Relaxed structures from a DFT study of interstitial Ti at the Lomer edge dislocation in Si (Fd-3m)

They can include metastable forms and reference structures, such as a clean host or a free molecule. Learned potentials proposed many of the starting structures, and made any amorphous part.

The defect in the dipole's cell (Si560Ti), relaxed in r2SCAN:
561
Lattice="19.118 -19.3038 -1.9265 19.1181 19.3038 1.9234 0 0 15.3992" pbc="T T T"
Si 19.275 -17.205 -0.004
Si 17.507 -15.757 -0.003
Si 21.267 -15.833 -0.004
Si 15.894 -11.676 -0.003
Si 19.636 -11.722 -0.004
Si 23.472 -11.725 -0.005
Si 12.125 -11.555 -0.003
Si 25.447 -10.367 -0.006
Si 10.192 -10.291 -0.003
Si 14.048 -10.292 -0.003
Si 17.781 -10.313 -0.004
Si 21.556 -10.333 -0.005
Si 8.269 -6.471 -0.003
Si 12.11 -6.471 -0.004
Si 15.819 -6.308 -0.004
Si 19.519 -6.193 -0.005
Si 23.379 -6.167 -0.007
Si 27.313 -6.06 -0.016
Si 31.243 -6.048 -0.015
Si 10.189 -5.237 -0.003
Si 6.487 -5.021 -0.003
Si 13.892 -5.021 -0.004
Si 17.569 -4.812 -0.004
Si 21.38 -4.804 -0.005
Si 25.265 -4.743 -0.008
Si 33.277 -4.732 0.004
Si 29.261 -4.608 -0.022
Si 9.007 -1.243 -0.004
Si 11.386 -1.244 -0.003
Si 5.427 -0.76 -0.004
Si 14.973 -0.761 -0.004
Si 1.57 -0.698 -0.004
Si 18.841 -0.706 -0.004
Si 22.71 -0.664 -0.005
Si 36.056 -0.583 -0.026
Si 26.646 -0.543 -0.01
Si 31.795 -0.722 0.053
Si 18.933 -18.52 1.936
Si 21.415 -14.472 1.927
Si 17.615 -14.445 1.942
Si 19.558 -13.074 1.931
Si 23.41 -13.121 1.923
Si 15.829 -12.99 1.921
Si 10.191 -9.011 1.922
Si 14.046 -9.008 1.922
Si 17.777 -8.98 1.922
Si 21.547 -8.947 1.922
Si 25.439 -8.936 1.921
Si 29.302 -8.928 1.92
Si 8.259 -7.746 1.922
Si 12.121 -7.745 1.922
Si 15.888 -7.619 1.922
Si 19.62 -7.558 1.921
Si 23.462 -7.564 1.921
Si 27.359 -7.491 1.92
Si 10.195 -3.992 1.922
Si 6.589 -3.72 1.922
Si 13.802 -3.721 1.921
Si 17.377 -3.457 1.921
Si 21.19 -3.436 1.921
Si 25.104 -3.351 1.92
Si 33.251 -3.345 1.918
Si 29.117 -3.195 1.922
Si 8.509 -2.475 1.922
Si 11.882 -2.477 1.922
Si 5.002 -2.09 1.923
Si 15.394 -2.095 1.921
Si 31.265 -2.104 1.918
Si 19.182 -2.049 1.921
Si 23.023 -2.02 1.921
Si 26.971 -1.898 1.92
Si 35.819 -1.903 1.919
Ti 33.721 -0.669 1.916
Si 7.953 1.899 1.922
Si 12.45 1.898 1.922
Si 3.968 2.032 1.923
Si 16.449 2.025 1.921
Si 20.307 2.059 1.921
Si 24.107 2.101 1.921
Si 34.67 2.238 1.921
Si 31.033 2.424 1.919
Si 27.634 2.481 1.919
Si 10.2 3.114 1.922
Si 14.344 3.346 1.922
Si 6.063 3.351 1.922
Si 18.29 3.442 1.921
Si 22.119 3.464 1.921
Si 25.708 3.722 1.92
Si 32.933 3.716 1.919
Si 29.353 3.966 1.92
Si 8.256 7.484 1.921
Si 12.128 7.486 1.921
Si 16.033 7.575 1.922
Si 19.875 7.569 1.921
Si 23.61 7.626 1.921
Si 27.383 7.741 1.92
Si 10.189 8.927 1.921
Si 14.052 8.939 1.922
Si 17.95 8.964 1.923
Si 21.72 8.989 1.921
Si 25.458 9.007 1.921
Si 23.676 12.996 1.921
Si 19.968 13.115 1.92
Si 16.073 13.157 1.93
Si 18.092 14.495 1.909
Si 21.925 14.494 1.922
Si 15.891 -11.677 3.847
Si 23.472 -11.724 3.849
Si 12.125 -11.555 3.847
Si 25.448 -10.366 3.848
Si 10.192 -10.292 3.847
Si 14.047 -10.291 3.847
Si 17.78 -10.315 3.848
Si 8.269 -6.471 3.847
Si 12.11 -6.471 3.847
Si 15.819 -6.308 3.847
Si 19.519 -6.192 3.847
Si 23.379 -6.166 3.848
Si 10.189 -5.237 3.847
Si 6.486 -5.021 3.847
Si 13.892 -5.021 3.847
Si 17.568 -4.812 3.846
Si 21.38 -4.804 3.847
Si 25.265 -4.742 3.848
Si 33.278 -4.731 3.834
Si 9.007 -1.243 3.847
Si 11.386 -1.244 3.847
Si 5.426 -0.759 3.849
Si 14.973 -0.761 3.846
Si 1.569 -0.698 3.849
Si 18.841 -0.705 3.847
Si 22.71 -0.664 3.847
Si 31.797 -0.717 3.785
Si 12.84 0.548 3.847
Si 7.556 0.55 3.848
Si 3.626 0.68 3.848
Si 16.78 0.672 3.846
Si 20.65 0.715 3.846
Si 24.519 0.768 3.849
Si 34.261 0.912 3.84
Si 28.115 1.24 3.842
Si 30.498 1.19 3.835
Si 10.197 4.575 3.847
Si 6.178 4.747 3.848
Si 14.218 4.744 3.847
Si 18.11 4.812 3.846
Si 21.927 4.82 3.846
Si 25.609 5.023 3.845
Si 33.017 5.026 3.84
Si 29.324 5.223 3.84
Si 8.236 6.039 3.848
Si 12.156 6.039 3.847
Si 16.108 6.173 3.847
Si 19.974 6.2 3.846
Si 23.681 6.312 3.845
Si 27.401 6.461 3.843
Si 31.234 6.475 3.845
Si 21.717 10.326 3.846
Si 25.455 10.292 3.845
Si 14.046 10.375 3.847
Si 17.945 10.357 3.846
Si 16.024 11.743 3.846
Si 19.871 11.748 3.846
Si 23.611 11.682 3.845
Si 12.114 11.822 3.846
Si 18.36 15.829 3.846
Si 22.137 15.852 3.847
Si 20.332 17.262 3.846
Si 19.24 -17.21 3.87
Si 17.422 -15.815 3.858
Si 21.244 -15.837 3.856
Si 19.638 -11.719 3.856
Si 21.557 -10.331 3.851
Si 27.313 -6.06 3.856
Si 31.244 -6.047 3.855
Si 29.26 -4.609 3.864
Si 36.055 -0.583 3.865
Si 26.646 -0.543 3.85
Si 35.57 -1.988 5.746
Si 18.855 -18.582 5.771
Si 17.59 -14.467 5.782
Si 21.408 -14.477 5.78
Si 19.541 -13.092 5.776
Si 23.405 -13.124 5.775
Si 15.823 -12.991 5.771
Si 10.19 -9.012 5.772
Si 14.045 -9.007 5.772
Si 17.776 -8.98 5.773
Si 21.548 -8.945 5.774
Si 25.438 -8.938 5.776
Si 29.299 -8.934 5.776
Si 8.259 -7.747 5.772
Si 12.121 -7.746 5.772
Si 15.887 -7.619 5.772
Si 19.619 -7.558 5.772
Si 23.463 -7.564 5.774
Si 27.358 -7.497 5.78
Si 10.191 -3.991 5.772
Si 6.581 -3.72 5.772
Si 13.802 -3.72 5.772
Si 17.382 -3.456 5.771
Si 21.205 -3.433 5.771
Si 25.148 -3.341 5.771
Si 33.458 -3.34 5.756
Si 29.277 -3.141 5.783
Si 8.503 -2.475 5.771
Si 11.88 -2.477 5.773
Si 4.987 -2.094 5.772
Si 15.396 -2.094 5.771
Si 19.19 -2.049 5.771
Si 23.045 -2.018 5.771
Si 31.52 -1.955 5.768
Si 27.043 -1.898 5.772
Si 7.946 1.9 5.774
Si 12.448 1.898 5.772
Si 3.951 2.031 5.775
Si 16.448 2.026 5.771
Si 20.304 2.058 5.771
Si 24.1 2.102 5.772
Si 34.545 2.144 5.813
Si 31.012 2.437 5.756
Si 27.622 2.475 5.767
Si 10.197 3.114 5.773
Si 6.053 3.349 5.774
Si 14.342 3.346 5.772
Si 18.288 3.442 5.771
Si 22.114 3.465 5.772
Si 25.701 3.722 5.77
Si 32.91 3.725 5.763
Si 29.329 3.969 5.76
Si 8.256 7.485 5.773
Si 12.128 7.486 5.772
Si 16.033 7.576 5.771
Si 19.875 7.569 5.77
Si 23.611 7.625 5.77
Si 27.384 7.739 5.767
Si 10.189 8.927 5.773
Si 14.052 8.94 5.771
Si 17.95 8.964 5.77
Si 21.721 8.988 5.77
Si 25.459 9.005 5.769
Si 23.677 12.995 5.771
Si 19.968 13.115 5.773
Si 16.074 13.157 5.763
Si 18.093 14.495 5.783
Si 21.925 14.493 5.77
Si 19.203 -17.242 7.696
Si 21.221 -15.858 7.695
Si 17.392 -15.837 7.696
Si 15.888 -11.679 7.697
Si 19.631 -11.724 7.696
Si 23.471 -11.723 7.696
Si 12.122 -11.558 7.696
Si 25.446 -10.369 7.698
Si 10.191 -10.293 7.697
Si 14.044 -10.292 7.696
Si 17.777 -10.316 7.696
Si 21.553 -10.335 7.696
Si 8.27 -6.471 7.697
Si 12.11 -6.47 7.696
Si 15.82 -6.306 7.697
Si 19.523 -6.19 7.696
Si 23.39 -6.161 7.696
Si 27.335 -6.046 7.701
Si 31.268 -6.036 7.693
Si 10.19 -5.236 7.697
Si 6.487 -5.021 7.697
Si 13.893 -5.021 7.697
Si 17.571 -4.811 7.696
Si 21.387 -4.803 7.696
Si 25.281 -4.738 7.696
Si 33.335 -4.735 7.688
Si 29.293 -4.591 7.702
Si 9.001 -1.243 7.697
Si 11.383 -1.242 7.697
Si 5.411 -0.762 7.697
Si 14.973 -0.761 7.696
Si 1.542 -0.703 7.697
Si 18.843 -0.706 7.696
Si 22.715 -0.664 7.696
Si 35.906 -0.661 7.69
Si 31.943 -0.564 7.677
Si 26.657 -0.546 7.696
Si 7.547 0.548 7.697
Si 12.839 0.548 7.697
Si 3.606 0.674 7.697
Si 16.78 0.672 7.696
Si 20.652 0.715 7.696
Si 24.524 0.767 7.696
Si 34.088 0.757 7.695
Si 28.117 1.242 7.693
Si 30.499 1.234 7.695
Si 10.195 4.575 7.697
Si 6.174 4.746 7.699
Si 14.217 4.744 7.697
Si 18.109 4.812 7.696
Si 21.925 4.821 7.696
Si 25.607 5.023 7.695
Si 33.014 5.022 7.694
Si 29.32 5.221 7.687
Si 8.234 6.038 7.698
Si 12.155 6.039 7.697
Si 16.108 6.173 7.696
Si 19.973 6.201 7.696
Si 23.679 6.313 7.695
Si 27.399 6.461 7.691
Si 31.231 6.471 7.694
Si 21.719 10.324 7.695
Si 25.457 10.289 7.695
Si 14.047 10.374 7.697
Si 17.944 10.359 7.692
Si 16.023 11.747 7.689
Si 19.874 11.746 7.696
Si 23.613 11.68 7.695
Si 12.111 11.812 7.7
Si 22.116 15.849 7.696
Si 18.283 15.885 7.692
Si 20.309 17.261 7.694
Si 18.855 -18.582 9.621
Si 17.59 -14.467 9.61
Si 21.407 -14.478 9.611
Si 19.541 -13.092 9.615
Si 23.403 -13.126 9.615
Si 15.823 -12.992 9.622
Si 10.19 -9.012 9.621
Si 14.045 -9.007 9.62
Si 17.777 -8.979 9.62
Si 21.55 -8.944 9.618
Si 25.442 -8.936 9.62
Si 29.309 -8.926 9.619
Si 8.259 -7.746 9.621
Si 12.121 -7.745 9.621
Si 15.888 -7.619 9.621
Si 19.621 -7.557 9.62
Si 23.467 -7.563 9.619
Si 27.364 -7.493 9.619
Si 10.191 -3.991 9.621
Si 6.58 -3.72 9.622
Si 13.801 -3.719 9.621
Si 17.383 -3.456 9.621
Si 21.208 -3.432 9.62
Si 25.155 -3.34 9.62
Si 33.458 -3.345 9.619
Si 29.301 -3.122 9.62
Si 8.502 -2.476 9.621
Si 11.879 -2.476 9.622
Si 4.984 -2.095 9.622
Si 15.397 -2.095 9.621
Si 19.192 -2.049 9.621
Si 23.049 -2.018 9.62
Si 35.563 -2.016 9.619
Si 27.051 -1.896 9.62
Si 31.559 -1.905 9.62
Si 7.94 1.898 9.621
Si 12.448 1.898 9.621
Si 3.941 2.027 9.622
Si 16.448 2.025 9.621
Si 20.304 2.058 9.62
Si 24.1 2.101 9.621
Si 34.521 2.1 9.62
Si 27.622 2.475 9.619
Si 31.002 2.466 9.62
Si 10.194 3.113 9.621
Si 6.046 3.346 9.621
Si 14.342 3.346 9.621
Si 18.288 3.442 9.621
Si 22.114 3.465 9.621
Si 25.7 3.721 9.62
Si 32.92 3.719 9.619
Si 29.316 3.985 9.62
Si 8.255 7.483 9.624
Si 12.129 7.486 9.622
Si 16.034 7.575 9.621
Si 19.874 7.57 9.619
Si 23.61 7.626 9.62
Si 27.386 7.735 9.62
Si 10.189 8.924 9.625
Si 14.054 8.939 9.621
Si 17.95 8.966 9.618
Si 21.721 8.989 9.621
Si 25.461 9.003 9.62
Si 23.678 12.994 9.62
Si 16.105 13.141 9.62
Si 19.969 13.118 9.619
Si 18.103 14.508 9.617
Si 21.926 14.491 9.62
Si 19.24 -17.21 11.523
Si 17.422 -15.815 11.533
Si 21.244 -15.838 11.536
Si 15.89 -11.678 11.546
Si 19.637 -11.72 11.535
Si 23.47 -11.727 11.54
Si 12.125 -11.555 11.545
Si 25.446 -10.371 11.541
Si 10.192 -10.292 11.546
Si 14.047 -10.291 11.545
Si 17.78 -10.315 11.544
Si 21.556 -10.333 11.539
Si 8.27 -6.471 11.546
Si 12.111 -6.471 11.546
Si 15.82 -6.307 11.545
Si 19.523 -6.191 11.545
Si 23.388 -6.163 11.544
Si 27.335 -6.047 11.539
Si 31.268 -6.037 11.547
Si 10.19 -5.237 11.546
Si 6.487 -5.021 11.546
Si 13.893 -5.021 11.546
Si 17.571 -4.812 11.545
Si 21.387 -4.803 11.545
Si 25.28 -4.74 11.543
Si 29.292 -4.593 11.538
Si 9.001 -1.243 11.546
Si 11.383 -1.242 11.547
Si 5.411 -0.762 11.547
Si 14.973 -0.761 11.545
Si 1.542 -0.703 11.547
Si 18.843 -0.706 11.545
Si 22.715 -0.664 11.545
Si 35.906 -0.661 11.549
Si 26.657 -0.545 11.544
Si 7.546 0.548 11.546
Si 12.839 0.548 11.546
Si 3.606 0.674 11.547
Si 16.78 0.672 11.546
Si 20.652 0.715 11.545
Si 24.524 0.767 11.545
Si 34.088 0.757 11.544
Si 28.117 1.242 11.546
Si 30.499 1.234 11.545
Si 10.195 4.574 11.546
Si 6.173 4.744 11.544
Si 14.217 4.744 11.546
Si 18.109 4.813 11.546
Si 21.924 4.822 11.545
Si 25.607 5.023 11.545
Si 33.013 5.022 11.545
Si 8.232 6.035 11.545
Si 12.156 6.038 11.546
Si 16.108 6.173 11.546
Si 19.972 6.203 11.545
Si 23.679 6.312 11.545
Si 27.399 6.461 11.549
Si 31.23 6.471 11.545
Si 21.718 10.327 11.545
Si 25.457 10.29 11.545
Si 14.054 10.373 11.546
Si 17.951 10.354 11.546
Si 16.033 11.739 11.546
Si 23.613 11.68 11.545
Si 12.128 11.824 11.546
Si 19.873 11.751 11.546
Si 22.115 15.847 11.546
Si 18.287 15.874 11.546
Si 20.306 17.256 11.545
Si 33.334 -4.735 11.551
Si 31.943 -0.564 11.562
Si 29.32 5.221 11.553
Si 34.546 2.144 13.426
Si 18.934 -18.521 13.456
Si 21.415 -14.473 13.464
Si 17.614 -14.446 13.451
Si 19.557 -13.075 13.461
Si 23.409 -13.122 13.467
Si 15.829 -12.99 13.471
Si 10.191 -9.011 13.471
Si 14.046 -9.008 13.471
Si 17.777 -8.98 13.469
Si 21.546 -8.948 13.467
Si 25.436 -8.94 13.464
Si 29.299 -8.935 13.463
Si 8.259 -7.746 13.471
Si 12.122 -7.746 13.471
Si 15.888 -7.62 13.47
Si 19.62 -7.558 13.469
Si 23.462 -7.566 13.467
Si 27.357 -7.498 13.46
Si 10.191 -3.991 13.471
Si 6.581 -3.72 13.471
Si 13.802 -3.72 13.47
Si 17.382 -3.456 13.47
Si 21.205 -3.433 13.469
Si 25.148 -3.342 13.468
Si 33.457 -3.34 13.481
Si 29.276 -3.142 13.457
Si 8.503 -2.475 13.471
Si 11.88 -2.477 13.471
Si 4.987 -2.094 13.473
Si 15.396 -2.095 13.47
Si 19.19 -2.049 13.47
Si 23.045 -2.018 13.469
Si 31.518 -1.957 13.47
Si 35.569 -1.988 13.493
Si 27.042 -1.899 13.467
Si 7.946 1.899 13.47
Si 12.449 1.898 13.471
Si 3.951 2.031 13.469
Si 16.448 2.026 13.47
Si 20.304 2.059 13.47
Si 24.1 2.102 13.469
Si 31.012 2.436 13.484
Si 27.622 2.475 13.472
Si 10.197 3.113 13.47
Si 6.053 3.348 13.47
Si 14.343 3.346 13.471
Si 18.288 3.442 13.471
Si 22.114 3.465 13.47
Si 25.701 3.722 13.47
Si 32.91 3.724 13.476
Si 29.33 3.969 13.48
Si 8.255 7.482 13.468
Si 12.129 7.485 13.47
Si 16.034 7.575 13.471
Si 19.874 7.57 13.472
Si 23.611 7.626 13.47
Si 27.384 7.739 13.473
Si 10.188 8.923 13.467
Si 14.054 8.939 13.471
Si 17.95 8.966 13.474
Si 21.721 8.989 13.47
Si 25.459 9.006 13.471
Si 23.678 12.995 13.47
Si 16.104 13.141 13.473
Si 19.969 13.118 13.473
Si 18.103 14.508 13.475
Si 21.926 14.491 13.471
Si 7.557 0.55 15.396
Si 12.84 0.548 15.396
Si 3.627 0.68 15.396
Si 16.78 0.672 15.395
Si 20.65 0.715 15.395
Si 24.519 0.767 15.392
Si 34.265 0.915 15.4
Si 28.116 1.24 15.396
Si 30.499 1.186 15.404
Si 10.197 4.575 15.395
Si 6.178 4.747 15.394
Si 14.218 4.744 15.396
Si 18.11 4.812 15.396
Si 21.926 4.821 15.396
Si 25.608 5.024 15.395
Si 33.016 5.026 15.399
Si 29.324 5.224 15.399
Si 8.236 6.039 15.395
Si 12.156 6.039 15.396
Si 16.108 6.173 15.396
Si 19.974 6.201 15.396
Si 23.68 6.313 15.395
Si 27.401 6.461 15.397
Si 31.234 6.475 15.394
Si 21.719 10.324 15.395
Si 25.455 10.292 15.395
Si 14.047 10.373 15.396
Si 17.944 10.359 15.4
Si 16.022 11.747 15.403
Si 19.873 11.746 15.395
Si 23.611 11.682 15.395
Si 12.11 11.811 15.392
Si 22.116 15.849 15.396
Si 18.283 15.886 15.4
Si 20.309 17.261 15.398
